Relaxed structures from a DFT study of these cases:
- MoO2Cl2 adsorbed on a full inhibitor layer of acetic acid (bound by AcOH → C2H3O2* + ½ H2; 7.6 per nm²) on bare Ru(0001)
- the reaction MoO2Cl2 → MoO2Cl* + Cl* at a full inhibitor layer of acetic acid (bound by AcOH → C2H3O2* + ½ H2; 7.6 per nm²) on bare Ru(0001)
- the reaction [C2H3O2]* + MoO2Cl2 → Cl* + [C2H3O2]MoO2Cl* at a full inhibitor layer of acetic acid (bound by AcOH → C2H3O2* + ½ H2; 7.6 per nm²) on bare Ru(0001)
- the reaction MoO2Cl2 → MoOCl2* + O* at a full inhibitor layer of acetic acid (bound by AcOH → C2H3O2* + ½ H2; 7.6 per nm²) on bare Ru(0001)
- MoO2Cl2 adsorbed on a full inhibitor layer of acetic acid (bound by AcOH → C2H3O2* + ½ H2; 7.6 per nm²), less one molecule per cell, on bare Ru(0001)
- the reaction [C2H3O2]* + MoO2Cl2 → Cl* + [C2H3O2]MoO2Cl* at a full inhibitor layer of acetic acid (bound by AcOH → C2H3O2* + ½ H2; 7.6 per nm²), less one molecule per cell, on bare Ru(0001)
- the reaction MoO2Cl2 → MoO2Cl* + Cl* at a full inhibitor layer of acetic acid (bound by AcOH → C2H3O2* + ½ H2; 7.6 per nm²), less one molecule per cell, on bare Ru(0001)
- the reaction MoO2Cl2 → MoOCl2* + O* at a full inhibitor layer of acetic acid (bound by AcOH → C2H3O2* + ½ H2; 7.6 per nm²), less one molecule per cell, on bare Ru(0001)

They can include metastable forms and reference structures, such as a clean host or a free molecule. Learned potentials proposed many of the starting structures, and made any amorphous part.

A slab (C22Cl2H33MoO24Ru100), relaxed in r2SCAN+rVV10 with the first 50 atoms held:
182
Lattice="13.485 0 0 -6.7425 11.6784 0 0 0 30" pbc="T T F"
Ru 0 1.557 6
Ru 2.697 1.557 6
Ru 5.394 1.557 6
Ru 8.091 1.557 6
Ru 10.788 1.557 6
Ru -1.349 3.893 6
Ru 1.348 3.893 6
Ru 4.045 3.893 6
Ru 6.742 3.893 6
Ru 9.439 3.893 6
Ru -2.697 6.229 6
Ru 0 6.229 6
Ru 2.697 6.229 6
Ru 5.394 6.229 6
Ru 8.091 6.229 6
Ru -4.046 8.564 6
Ru -1.349 8.564 6
Ru 1.348 8.564 6
Ru 4.045 8.564 6
Ru 6.742 8.564 6
Ru -5.394 10.9 6
Ru -2.697 10.9 6
Ru 0 10.9 6
Ru 2.697 10.9 6
Ru 5.394 10.9 6
Ru 1.348 0.779 8.126
Ru 4.045 0.779 8.126
Ru 6.742 0.779 8.126
Ru 9.439 0.779 8.126
Ru 12.136 0.779 8.126
Ru 0 3.114 8.126
Ru 2.697 3.114 8.126
Ru 5.394 3.114 8.126
Ru 8.091 3.114 8.126
Ru 10.788 3.114 8.126
Ru -1.349 5.45 8.126
Ru 1.348 5.45 8.126
Ru 4.045 5.45 8.126
Ru 6.742 5.45 8.126
Ru 9.439 5.45 8.126
Ru -2.697 7.786 8.126
Ru 0 7.786 8.126
Ru 2.697 7.786 8.126
Ru 5.394 7.786 8.126
Ru 8.091 7.786 8.126
Ru -4.046 10.121 8.126
Ru -1.349 10.121 8.126
Ru 1.348 10.121 8.126
Ru 4.045 10.121 8.126
Ru 6.742 10.121 8.126
Ru 0.004 1.563 10.247
Ru -2.704 6.227 10.247
Ru 2.69 6.225 10.249
Ru 5.388 6.225 10.248
Ru -4.045 8.557 10.246
Ru 4.047 8.566 10.244
Ru 6.746 8.562 10.244
Ru -5.394 10.899 10.244
Ru 5.396 10.907 10.241
Ru 2.702 1.553 10.258
Ru 5.4 1.553 10.262
Ru 8.089 1.555 10.259
Ru 10.79 1.561 10.261
Ru -1.349 3.891 10.257
Ru 1.351 3.897 10.256
Ru 4.052 3.89 10.253
Ru 6.747 3.895 10.262
Ru 9.439 3.888 10.268
Ru -0.002 6.231 10.253
Ru 8.087 6.227 10.254
Ru -1.35 8.566 10.257
Ru 1.352 8.567 10.253
Ru -2.699 10.895 10.26
Ru -0.004 10.898 10.263
Ru 2.699 10.902 10.259
Ru 5.426 7.8 12.245
Ru 6.73 10.092 12.249
Ru 1.35 0.738 12.287
Ru 6.772 0.747 12.307
Ru 4.065 0.784 12.305
Ru 9.484 0.791 12.31
Ru 12.139 0.776 12.286
Ru 0.037 3.11 12.296
Ru 2.677 3.121 12.291
Ru 5.393 3.082 12.303
Ru 8.096 3.125 12.306
Ru 10.819 3.143 12.313
Ru -1.371 5.445 12.282
Ru 4.047 5.448 12.285
Ru 1.338 5.482 12.302
Ru 6.688 5.489 12.311
Ru 9.393 5.45 12.307
Ru -2.705 7.79 12.29
Ru 0.025 7.775 12.29
Ru 2.741 7.807 12.289
Ru 8.068 7.794 12.271
Ru -4.096 10.115 12.291
Ru -1.379 10.091 12.312
Ru 1.342 10.133 12.3
Ru 4.075 10.093 12.288
O 1.312 0.472 14.349
O 12.008 0.743 14.335
O 2.49 3.121 14.347
O 8.133 3.325 14.347
O -1.451 5.334 14.327
O 4.152 5.475 14.335
O 0.168 7.64 14.337
O -2.668 7.929 14.334
O 6.928 0.548 14.359
O 9.765 0.823 14.372
O 4.175 0.926 14.372
O 5.306 2.869 14.357
O 0.254 3.069 14.356
O 11.008 3.346 14.397
O 9.127 5.343 14.367
O 1.293 5.702 14.369
O 6.382 5.658 14.397
O 3.006 7.95 14.366
O 4.197 9.845 14.362
O -1.549 9.878 14.37
O -4.421 10.154 14.359
O 1.285 10.272 14.368
C 10.898 0.804 14.931
C 4.76 1.891 14.94
C 1.375 3.043 14.931
C -1.922 4.341 14.944
C 8.552 4.363 14.931
C 0.77 6.703 14.931
C -2.119 8.897 14.931
C 3.65 8.864 14.945
C -5.009 11.115 14.934
C 0.735 11.252 14.944
C 5.247 5.559 14.951
C 10.935 0.83 16.429
C 4.822 1.892 16.438
C 1.403 2.908 16.424
C -1.809 4.398 16.437
C 8.38 4.404 16.417
C 5.189 5.565 16.449
C 0.849 6.815 16.424
C 3.833 8.777 16.433
C -2.148 8.883 16.428
C -5.255 10.996 16.408
C 0.71 11.269 16.442
H 5.86 2.023 16.746
H 2.076 2.097 16.692
H 7.461 3.888 16.681
H -0.767 4.573 16.695
H 1.161 7.826 16.681
H 4.879 8.963 16.683
H -5.392 9.95 16.679
H -6.125 11.585 16.688
H 7.871 0.532 16.799
H 4.428 0.964 16.847
H 11.878 1.254 16.768
H 10.093 1.4 16.819
H 0.41 2.703 16.815
H 4.246 2.735 16.819
H 5.554 4.606 16.815
H -2.39 5.242 16.812
H 8.369 5.432 16.773
H 4.16 5.693 16.778
H 1.549 6.09 16.834
H 3.525 7.807 16.807
H -2.648 7.987 16.789
H -1.128 8.919 16.81
H -2.67 9.771 16.788
H -0.327 11.213 16.772
H 4.125 11.485 16.8
H 11.336 3.48 16.905
H 1.794 3.828 16.863
H 9.205 3.872 16.891
H 5.835 6.343 16.856
H -0.141 6.656 16.851
H 3.232 9.55 16.915
H 1.264 10.429 16.853
H -4.388 11.376 16.954
O 7.607 7.708 17.751
O -3.577 6.481 18.741
Mo 8.644 7.555 19.086
Cl -4.007 9.596 19.662
Cl 7.464 6.821 20.883

A slab (C22Cl2H33MoO24Ru100), relaxed in r2SCAN+rVV10 with the first 50 atoms held:
182
Lattice="13.485 0 0 -6.7425 11.6784 0 0 0 30" pbc="T T F"
Ru 0 1.557 6
Ru 2.697 1.557 6
Ru 5.394 1.557 6
Ru 8.091 1.557 6
Ru 10.788 1.557 6
Ru -1.349 3.893 6
Ru 1.348 3.893 6
Ru 4.045 3.893 6
Ru 6.742 3.893 6
Ru 9.439 3.893 6
Ru -2.697 6.229 6
Ru 0 6.229 6
Ru 2.697 6.229 6
Ru 5.394 6.229 6
Ru 8.091 6.229 6
Ru -4.046 8.564 6
Ru -1.349 8.564 6
Ru 1.348 8.564 6
Ru 4.045 8.564 6
Ru 6.742 8.564 6
Ru -5.394 10.9 6
Ru -2.697 10.9 6
Ru 0 10.9 6
Ru 2.697 10.9 6
Ru 5.394 10.9 6
Ru 1.348 0.779 8.126
Ru 4.045 0.779 8.126
Ru 6.742 0.779 8.126
Ru 9.439 0.779 8.126
Ru 12.136 0.779 8.126
Ru 0 3.114 8.126
Ru 2.697 3.114 8.126
Ru 5.394 3.114 8.126
Ru 8.091 3.114 8.126
Ru 10.788 3.114 8.126
Ru -1.349 5.45 8.126
Ru 1.348 5.45 8.126
Ru 4.045 5.45 8.126
Ru 6.742 5.45 8.126
Ru 9.439 5.45 8.126
Ru -2.697 7.786 8.126
Ru 0 7.786 8.126
Ru 2.697 7.786 8.126
Ru 5.394 7.786 8.126
Ru 8.091 7.786 8.126
Ru -4.046 10.121 8.126
Ru -1.349 10.121 8.126
Ru 1.348 10.121 8.126
Ru 4.045 10.121 8.126
Ru 6.742 10.121 8.126
Ru -2.703 6.228 10.249
Ru 2.688 6.225 10.249
Ru -4.05 8.557 10.243
Ru 4.049 8.568 10.247
Ru 6.741 8.56 10.242
Ru -5.399 10.9 10.25
Ru -2.693 10.9 10.247
Ru 0.008 1.559 10.257
Ru 2.702 1.556 10.255
Ru 5.398 1.552 10.26
Ru 8.088 1.556 10.259
Ru 10.79 1.563 10.262
Ru -1.349 3.89 10.259
Ru 1.35 3.899 10.258
Ru 4.051 3.891 10.252
Ru 6.748 3.894 10.26
Ru 9.44 3.889 10.27
Ru -0.002 6.232 10.255
Ru 5.387 6.224 10.25
Ru 8.091 6.225 10.253
Ru -1.348 8.565 10.256
Ru 1.35 8.567 10.254
Ru -0.002 10.898 10.264
Ru 2.7 10.904 10.26
Ru 5.4 10.903 10.251
Ru 5.413 7.789 12.246
Ru -4.055 10.109 12.243
Ru 1.358 0.729 12.297
Ru 6.77 0.749 12.308
Ru 4.059 0.782 12.304
Ru 9.48 0.793 12.306
Ru 12.132 0.782 12.292
Ru 0.036 3.108 12.3
Ru 2.675 3.122 12.291
Ru 5.392 3.084 12.299
Ru 8.095 3.127 12.307
Ru 10.818 3.143 12.315
Ru -1.372 5.444 12.281
Ru 4.044 5.449 12.283
Ru 1.333 5.487 12.307
Ru 6.689 5.484 12.304
Ru 9.394 5.453 12.31
Ru -2.715 7.795 12.29
Ru 0.017 7.779 12.291
Ru 2.736 7.806 12.29
Ru 8.084 7.79 12.265
Ru -1.383 10.097 12.308
Ru 1.342 10.134 12.3
Ru 4.065 10.099 12.288
Ru 6.766 10.103 12.289
O 11.988 0.766 14.348
O 2.49 3.125 14.346
O 8.126 3.333 14.35
O -1.46 5.344 14.325
O 4.148 5.473 14.333
O 0.131 7.649 14.339
O 1.378 0.394 14.365
O 6.92 0.551 14.36
O 9.745 0.834 14.369
O 4.176 0.935 14.365
O 5.304 2.88 14.352
O 0.255 3.05 14.366
O 11.004 3.353 14.403
O 9.121 5.351 14.374
O 1.274 5.719 14.376
O 6.376 5.691 14.385
O 3 7.945 14.367
O -2.774 7.991 14.351
O -1.622 9.92 14.379
O 4.138 9.872 14.352
O 7.04 10.104 14.354
O 1.261 10.267 14.369
C 10.872 0.825 14.936
C 4.752 1.903 14.934
C 1.38 3.035 14.936
C -1.927 4.35 14.944
C 8.542 4.371 14.935
C 5.243 5.578 14.945
C 0.739 6.715 14.934
C 3.623 8.88 14.94
C -2.216 8.957 14.946
C -5.876 11.071 14.942
C 0.715 11.249 14.944
C 10.893 0.871 16.434
C 4.8 1.912 16.433
C 1.417 2.895 16.428
C -1.807 4.416 16.436
C 8.361 4.416 16.422
C 5.19 5.599 16.442
C 0.81 6.833 16.428
C 3.819 8.804 16.427
C -2.29 8.976 16.443
C -5.782 11.004 16.436
C 0.678 11.257 16.443
H 5.839 2.003 16.75
H 2.061 2.055 16.681
H 7.486 3.831 16.692
H -0.76 4.568 16.69
H 1.147 7.837 16.681
H 4.872 8.98 16.658
H 7.864 0.505 16.81
H 4.363 1.004 16.845
H 11.818 1.328 16.778
H 10.032 1.424 16.805
H 0.423 2.727 16.831
H 4.257 2.783 16.801
H 5.612 4.67 16.823
H -2.365 5.282 16.798
H 8.267 5.445 16.763
H 4.157 5.679 16.773
H 5.794 6.418 16.833
H -0.188 6.704 16.847
H 3.507 7.84 16.814
H -2.86 8.122 16.803
H -2.758 9.904 16.777
H 7.536 9.986 16.781
H -0.363 11.231 16.765
H -4.808 11.365 16.765
H 4.107 11.53 16.82
H 11.313 3.514 16.916
H 1.851 3.796 16.865
H 9.225 3.962 16.906
H 1.486 6.093 16.85
H -1.28 8.948 16.854
H 3.234 9.589 16.909
H 1.204 10.399 16.853
H -6.543 11.66 16.864
O 7.557 7.773 17.758
Cl -3.411 6.363 19.315
Mo 8.316 7.82 19.277
Cl -4.278 9.892 19.615
O 7.218 7.444 20.501

A slab (C22Cl2H33MoO24Ru100, net moment 0.5 μB), relaxed in r2SCAN+rVV10 with the first 50 atoms held:
182
Lattice="13.485 0 0 -6.7425 11.6784 0 0 0 30" pbc="T T F"
Ru 0 1.557 6
Ru 2.697 1.557 6
Ru 5.394 1.557 6
Ru 8.091 1.557 6
Ru 10.788 1.557 6
Ru -1.349 3.893 6
Ru 1.348 3.893 6
Ru 4.045 3.893 6
Ru 6.742 3.893 6
Ru 9.439 3.893 6
Ru -2.697 6.229 6
Ru 0 6.229 6
Ru 2.697 6.229 6
Ru 5.394 6.229 6
Ru 8.091 6.229 6
Ru -4.046 8.564 6
Ru -1.349 8.564 6
Ru 1.348 8.564 6
Ru 4.045 8.564 6
Ru 6.742 8.564 6
Ru -5.394 10.9 6
Ru -2.697 10.9 6
Ru 0 10.9 6
Ru 2.697 10.9 6
Ru 5.394 10.9 6
Ru 1.348 0.779 8.126
Ru 4.045 0.779 8.126
Ru 6.742 0.779 8.126
Ru 9.439 0.779 8.126
Ru 12.136 0.779 8.126
Ru 0 3.114 8.126
Ru 2.697 3.114 8.126
Ru 5.394 3.114 8.126
Ru 8.091 3.114 8.126
Ru 10.788 3.114 8.126
Ru -1.349 5.45 8.126
Ru 1.348 5.45 8.126
Ru 4.045 5.45 8.126
Ru 6.742 5.45 8.126
Ru 9.439 5.45 8.126
Ru -2.697 7.786 8.126
Ru 0 7.786 8.126
Ru 2.697 7.786 8.126
Ru 5.394 7.786 8.126
Ru 8.091 7.786 8.126
Ru -4.046 10.121 8.126
Ru -1.349 10.121 8.126
Ru 1.348 10.121 8.126
Ru 4.045 10.121 8.126
Ru 6.742 10.121 8.126
Ru 0.004 1.563 10.247
Ru -2.703 6.227 10.247
Ru 2.69 6.225 10.249
Ru 5.388 6.225 10.248
Ru -4.046 8.557 10.246
Ru 4.047 8.565 10.244
Ru 6.746 8.562 10.245
Ru -5.394 10.899 10.244
Ru 5.396 10.907 10.241
Ru 2.702 1.554 10.258
Ru 5.399 1.553 10.262
Ru 8.089 1.555 10.259
Ru 10.79 1.561 10.261
Ru -1.349 3.892 10.258
Ru 1.351 3.897 10.256
Ru 4.052 3.89 10.253
Ru 6.747 3.894 10.261
Ru 9.439 3.888 10.268
Ru -0.002 6.23 10.253
Ru 8.088 6.227 10.254
Ru -1.35 8.567 10.258
Ru 1.352 8.567 10.253
Ru -2.698 10.895 10.26
Ru -0.004 10.898 10.263
Ru 2.699 10.902 10.259
Ru 5.426 7.8 12.246
Ru 1.35 0.738 12.287
Ru 6.772 0.747 12.307
Ru 4.065 0.783 12.306
Ru 9.484 0.79 12.31
Ru 12.139 0.776 12.286
Ru 0.036 3.11 12.296
Ru 2.677 3.121 12.291
Ru 5.392 3.082 12.303
Ru 8.096 3.125 12.306
Ru 10.818 3.143 12.313
Ru -1.372 5.445 12.283
Ru 4.047 5.448 12.284
Ru 1.337 5.482 12.303
Ru 6.688 5.487 12.31
Ru 9.393 5.45 12.306
Ru -2.705 7.79 12.29
Ru 0.025 7.774 12.29
Ru 2.74 7.807 12.29
Ru 8.068 7.794 12.272
Ru -4.096 10.116 12.291
Ru -1.38 10.092 12.312
Ru 1.342 10.133 12.3
Ru 4.074 10.093 12.289
Ru 6.729 10.092 12.25
O 1.312 0.471 14.348
O 12.009 0.743 14.334
O 2.49 3.121 14.346
O 8.133 3.324 14.345
O -1.452 5.335 14.326
O 4.151 5.474 14.333
O 0.169 7.641 14.336
O -2.668 7.93 14.332
O 6.929 0.548 14.358
O 9.765 0.823 14.371
O 4.176 0.926 14.372
O 5.306 2.869 14.356
O 0.253 3.069 14.355
O 11.007 3.347 14.397
O 9.125 5.343 14.365
O 1.293 5.703 14.368
O 6.381 5.653 14.392
O 3.009 7.95 14.366
O 4.2 9.844 14.362
O -1.55 9.878 14.369
O -4.424 10.152 14.357
O 1.285 10.272 14.368
C 10.898 0.804 14.931
C 4.759 1.892 14.94
C 1.374 3.043 14.931
C -1.924 4.343 14.945
C 8.551 4.362 14.93
C 5.246 5.556 14.949
C 0.77 6.704 14.93
C -2.12 8.898 14.931
C 3.653 8.864 14.946
C -5.009 11.114 14.934
C 0.736 11.252 14.943
C 10.935 0.831 16.429
C 4.822 1.893 16.438
C 1.402 2.908 16.423
C -1.811 4.401 16.437
C 8.379 4.405 16.416
C 5.19 5.564 16.446
C 0.849 6.816 16.423
C 3.837 8.776 16.433
C -2.151 8.885 16.427
C -5.254 10.994 16.407
C 0.712 11.27 16.441
H 5.859 2.024 16.746
H 2.075 2.096 16.691
H 7.463 3.883 16.68
H -0.769 4.575 16.695
H 1.16 7.828 16.681
H 4.882 8.96 16.685
H -5.391 9.949 16.679
H -6.125 11.583 16.688
H 7.874 0.533 16.797
H 4.428 0.965 16.848
H 11.879 1.252 16.767
H 10.095 1.402 16.819
H 0.41 2.704 16.815
H 4.246 2.737 16.818
H 5.559 4.607 16.814
H -2.391 5.245 16.815
H 8.363 5.433 16.769
H 4.162 5.689 16.777
H 1.549 6.092 16.834
H 3.527 7.806 16.807
H -2.648 7.988 16.789
H -1.131 8.924 16.81
H -2.676 9.771 16.787
H -0.325 11.215 16.773
H 4.123 11.486 16.8
H 11.334 3.482 16.905
H 1.793 3.828 16.862
H 9.206 3.879 16.891
H 5.835 6.345 16.85
H -0.142 6.657 16.85
H 3.235 9.549 16.915
H 1.266 10.43 16.852
H -4.388 11.374 16.954
O 7.574 7.757 17.73
O -3.593 6.508 18.72
Mo 8.622 7.582 19.059
Cl -4.033 9.627 19.658
Cl 7.441 6.859 20.866

A slab (C22Cl2H33MoO24Ru100), relaxed in r2SCAN+rVV10 with the first 50 atoms held:
182
Lattice="13.485 0 0 -6.7425 11.6784 0 0 0 30" pbc="T T F"
Ru 0 1.557 6
Ru 2.697 1.557 6
Ru 5.394 1.557 6
Ru 8.091 1.557 6
Ru 10.788 1.557 6
Ru -1.349 3.893 6
Ru 1.348 3.893 6
Ru 4.045 3.893 6
Ru 6.742 3.893 6
Ru 9.439 3.893 6
Ru -2.697 6.229 6
Ru 0 6.229 6
Ru 2.697 6.229 6
Ru 5.394 6.229 6
Ru 8.091 6.229 6
Ru -4.046 8.564 6
Ru -1.349 8.564 6
Ru 1.348 8.564 6
Ru 4.045 8.564 6
Ru 6.742 8.564 6
Ru -5.394 10.9 6
Ru -2.697 10.9 6
Ru 0 10.9 6
Ru 2.697 10.9 6
Ru 5.394 10.9 6
Ru 1.348 0.779 8.126
Ru 4.045 0.779 8.126
Ru 6.742 0.779 8.126
Ru 9.439 0.779 8.126
Ru 12.136 0.779 8.126
Ru 0 3.114 8.126
Ru 2.697 3.114 8.126
Ru 5.394 3.114 8.126
Ru 8.091 3.114 8.126
Ru 10.788 3.114 8.126
Ru -1.349 5.45 8.126
Ru 1.348 5.45 8.126
Ru 4.045 5.45 8.126
Ru 6.742 5.45 8.126
Ru 9.439 5.45 8.126
Ru -2.697 7.786 8.126
Ru 0 7.786 8.126
Ru 2.697 7.786 8.126
Ru 5.394 7.786 8.126
Ru 8.091 7.786 8.126
Ru -4.046 10.121 8.126
Ru -1.349 10.121 8.126
Ru 1.348 10.121 8.126
Ru 4.045 10.121 8.126
Ru 6.742 10.121 8.126
Ru 0.004 1.567 10.243
Ru 4.052 3.892 10.246
Ru 6.745 3.897 10.247
Ru 2.688 6.222 10.248
Ru 5.39 6.221 10.248
Ru 4.039 8.563 10.241
Ru 6.751 8.56 10.221
Ru -5.393 10.901 10.246
Ru 5.392 10.909 10.239
Ru 2.705 1.554 10.252
Ru 5.402 1.552 10.26
Ru 8.093 1.554 10.258
Ru 10.788 1.563 10.258
Ru -1.348 3.898 10.263
Ru 1.349 3.899 10.253
Ru 9.444 3.9 10.262
Ru -2.705 6.23 10.288
Ru -0.009 6.226 10.264
Ru 8.097 6.224 10.273
Ru -4.038 8.554 10.271
Ru -1.359 8.554 10.262
Ru 1.345 8.563 10.251
Ru -2.701 10.899 10.252
Ru -0.003 10.899 10.255
Ru 2.695 10.906 10.257
Ru 5.422 7.802 12.239
Ru 6.729 10.09 12.248
Ru 6.777 0.745 12.304
Ru 1.352 0.75 12.276
Ru 4.071 0.79 12.305
Ru 9.49 0.789 12.318
Ru 12.142 0.774 12.274
Ru 0.043 3.112 12.298
Ru 2.685 3.126 12.277
Ru 5.396 3.086 12.287
Ru 8.1 3.132 12.27
Ru 10.815 3.136 12.3
Ru -1.373 5.44 12.318
Ru 4.052 5.449 12.283
Ru 1.337 5.48 12.307
Ru 6.7 5.452 12.311
Ru 9.41 5.456 12.339
Ru 0.016 7.769 12.294
Ru 2.727 7.8 12.279
Ru 8.072 7.792 12.298
Ru -4.071 10.145 12.299
Ru -1.373 10.085 12.276
Ru 1.335 10.131 12.289
Ru 4.043 10.099 12.28
Ru -2.711 7.788 12.353
Cl 6.685 8.566 14.193
O 1.333 0.545 14.324
O 12.048 0.689 14.312
O 5.34 2.886 14.336
O 2.531 3.15 14.327
O 8.136 3.203 14.284
O 4.189 5.493 14.33
O 0.131 7.631 14.342
O 2.95 7.928 14.34
O -1.502 9.902 14.293
O 1.265 10.25 14.348
O 6.952 0.548 14.381
O 9.806 0.8 14.406
O 4.205 0.949 14.386
O 0.296 3.075 14.364
O 11.03 3.257 14.375
O -1.504 5.28 14.404
O 6.431 5.503 14.393
O 1.272 5.702 14.376
O 4.036 9.881 14.36
O -4.249 10.319 14.376
O -2.678 8.019 14.574
C 10.952 0.716 14.934
C 4.792 1.92 14.937
C 1.425 3.067 14.926
O 9.09 5.118 14.915
C 5.29 5.492 14.942
C 0.737 6.697 14.939
C 3.543 8.869 14.93
C 0.752 11.237 14.944
C -4.88 11.256 14.939
C -1.854 4.2 14.963
C -2.097 9.082 15.027
C 8.596 3.932 15.167
Mo 9.538 6.792 16.116
O 8.663 8.235 16.225
H 8.559 2.227 16.346
C 11.054 0.61 16.429
C 4.875 1.965 16.434
C 1.499 2.96 16.42
C -1.58 4.043 16.426
C 5.237 5.531 16.438
C 0.793 6.806 16.431
C 3.71 8.757 16.419
C -5.053 11.221 16.426
C 0.832 11.222 16.442
C 8.558 3.299 16.525
C -2.045 9.446 16.482
H -1.793 10.501 16.532
H 0.964 0.29 16.731
H 12.087 0.753 16.738
H 5.92 2.083 16.717
H 2.293 2.269 16.685
H -1.556 2.99 16.681
H -0.635 4.519 16.666
H 3.536 7.734 16.74
H 1.093 7.819 16.695
H 4.713 9.077 16.702
H -5.364 10.223 16.726
H 4.003 11.289 16.728
H 1.809 11.609 16.732
H 0.56 2.621 16.843
H 4.338 2.841 16.795
H 1.751 3.939 16.831
H 4.207 5.444 16.779
H 5.68 6.462 16.794
H -0.21 6.642 16.834
H 0.741 10.201 16.808
H 6.808 0.168 16.89
H 4.463 1.066 16.887
H 10.408 1.333 16.923
H 5.842 4.728 16.852
H 1.495 6.092 16.855
H 2.987 9.405 16.916
H -4.096 11.423 16.91
H 7.631 3.576 17.024
H -2.336 4.546 17.027
O -2.498 6.804 17.002
H -1.268 8.86 16.972
H -2.98 9.254 16.995
H 9.367 3.602 17.177
Cl 8.315 5.941 17.945

A slab (C22Cl2H33MoO24Ru100, net moment 0.6 μB), relaxed in r2SCAN+rVV10 with the first 50 atoms held:
182
Lattice="13.485 0 0 -6.7425 11.6784 0 0 0 30" pbc="T T F"
Ru 0 1.557 6
Ru 2.697 1.557 6
Ru 5.394 1.557 6
Ru 8.091 1.557 6
Ru 10.788 1.557 6
Ru -1.349 3.893 6
Ru 1.348 3.893 6
Ru 4.045 3.893 6
Ru 6.742 3.893 6
Ru 9.439 3.893 6
Ru -2.697 6.229 6
Ru 0 6.229 6
Ru 2.697 6.229 6
Ru 5.394 6.229 6
Ru 8.091 6.229 6
Ru -4.046 8.564 6
Ru -1.349 8.564 6
Ru 1.348 8.564 6
Ru 4.045 8.564 6
Ru 6.742 8.564 6
Ru -5.394 10.9 6
Ru -2.697 10.9 6
Ru 0 10.9 6
Ru 2.697 10.9 6
Ru 5.394 10.9 6
Ru 1.348 0.779 8.126
Ru 4.045 0.779 8.126
Ru 6.742 0.779 8.126
Ru 9.439 0.779 8.126
Ru 12.136 0.779 8.126
Ru 0 3.114 8.126
Ru 2.697 3.114 8.126
Ru 5.394 3.114 8.126
Ru 8.091 3.114 8.126
Ru 10.788 3.114 8.126
Ru -1.349 5.45 8.126
Ru 1.348 5.45 8.126
Ru 4.045 5.45 8.126
Ru 6.742 5.45 8.126
Ru 9.439 5.45 8.126
Ru -2.697 7.786 8.126
Ru 0 7.786 8.126
Ru 2.697 7.786 8.126
Ru 5.394 7.786 8.126
Ru 8.091 7.786 8.126
Ru -4.046 10.121 8.126
Ru -1.349 10.121 8.126
Ru 1.348 10.121 8.126
Ru 4.045 10.121 8.126
Ru 6.742 10.121 8.126
Ru 0.002 1.567 10.24
Ru 2.704 1.554 10.243
Ru 1.348 3.898 10.248
Ru 4.053 3.889 10.239
Ru 2.685 6.225 10.24
Ru 5.393 6.226 10.248
Ru 4.044 8.564 10.246
Ru 6.751 8.56 10.228
Ru -5.393 10.897 10.246
Ru -2.7 10.895 10.249
Ru 5.395 10.908 10.245
Ru 5.402 1.553 10.255
Ru 8.094 1.555 10.256
Ru 10.789 1.563 10.257
Ru -1.349 3.9 10.263
Ru 6.745 3.896 10.255
Ru 9.441 3.9 10.268
Ru -2.706 6.228 10.287
Ru -0.011 6.227 10.26
Ru 8.093 6.221 10.275
Ru -4.037 8.553 10.269
Ru -1.357 8.558 10.262
Ru 1.347 8.566 10.252
Ru -0.001 10.896 10.257
Ru 2.697 10.903 10.26
Ru 6.778 0.748 12.294
Ru 1.352 0.754 12.263
Ru 4.069 0.785 12.288
Ru 9.492 0.792 12.313
Ru 12.143 0.78 12.278
Ru 0.044 3.112 12.295
Ru 2.686 3.122 12.269
Ru 5.392 3.079 12.293
Ru 8.1 3.127 12.283
Ru 10.813 3.138 12.299
Ru -1.371 5.44 12.318
Ru 6.679 5.447 12.325
Ru 1.335 5.479 12.295
Ru 4.041 5.451 12.255
Ru -2.705 7.789 12.344
Ru 0.023 7.769 12.291
Ru 2.729 7.802 12.278
Ru 5.431 7.8 12.252
Ru 8.077 7.791 12.299
Ru -4.07 10.148 12.3
Ru -1.372 10.092 12.282
Ru 1.337 10.132 12.3
Ru 4.052 10.099 12.285
Ru 6.734 10.087 12.259
Ru 9.393 5.459 12.351
O 1.327 0.572 14.295
O 12.046 0.708 14.32
O 2.541 3.139 14.317
O 8.162 3.254 14.312
O 4.095 5.472 14.27
O 0.166 7.623 14.344
O 2.972 7.932 14.341
Cl 6.791 8.502 14.263
O -1.46 9.902 14.317
O 6.966 0.575 14.351
O 9.804 0.803 14.39
O 4.198 0.903 14.351
O 5.324 2.84 14.353
O 0.306 3.082 14.359
O 10.998 3.283 14.362
O -1.456 5.265 14.399
O 6.324 5.421 14.433
O 1.296 5.691 14.36
O 4.087 9.869 14.365
O 1.29 10.283 14.376
O -4.243 10.356 14.367
O -2.604 7.992 14.544
O 9.046 5.29 14.629
C 10.943 0.716 14.932
C 4.805 1.845 14.929
C 1.435 3.084 14.92
C 5.164 5.351 14.93
C 0.779 6.688 14.932
C 3.601 8.851 14.931
C -4.885 11.289 14.922
C 0.808 11.303 14.94
C -1.845 4.2 14.954
C -1.913 8.981 15.024
C 8.587 4.152 15.058
Mo 9.343 7.112 15.955
C 11.013 0.591 16.426
C 4.936 1.772 16.422
C 1.515 3.043 16.416
C -1.56 3.976 16.406
C 4.942 5.142 16.397
C 0.88 6.792 16.423
O -4.316 8.719 16.442
C 3.834 8.694 16.407
C -5.121 11.284 16.401
C 0.925 11.413 16.432
H -1.319 2.927 16.536
C 8.586 3.774 16.508
H 3.962 4.686 16.521
C -1.578 9.092 16.478
H -0.511 9.285 16.527
H 9.075 2.802 16.56
H 4.88 8.905 16.635
H -5.779 10.449 16.642
H 1.157 0.54 16.694
H 12.051 0.545 16.748
H 8.166 0.674 16.67
H 5.982 1.92 16.684
H 2.38 2.46 16.715
H -0.739 4.603 16.733
H 3.574 7.688 16.721
H 1.147 7.813 16.69
H 3.76 11.359 16.729
H 4.586 0.809 16.788
H 7.552 3.645 16.824
H 1.643 4.062 16.784
H 5.722 4.533 16.838
H 1.63 6.106 16.809
H 1.486 10.578 16.843
H 10.511 1.429 16.908
H 0.618 2.626 16.858
H 4.367 2.571 16.89
H 4.96 6.104 16.907
O -2.931 6.391 16.906
H -0.094 6.578 16.866
H -2.109 9.953 16.885
H -0.065 11.434 16.882
H -2.426 4.223 17.01
H 3.218 9.4 16.965
H -4.198 11.112 16.951
H -1.829 8.21 17.055
H 9.064 4.488 17.165
Cl 7.502 6.586 17.311
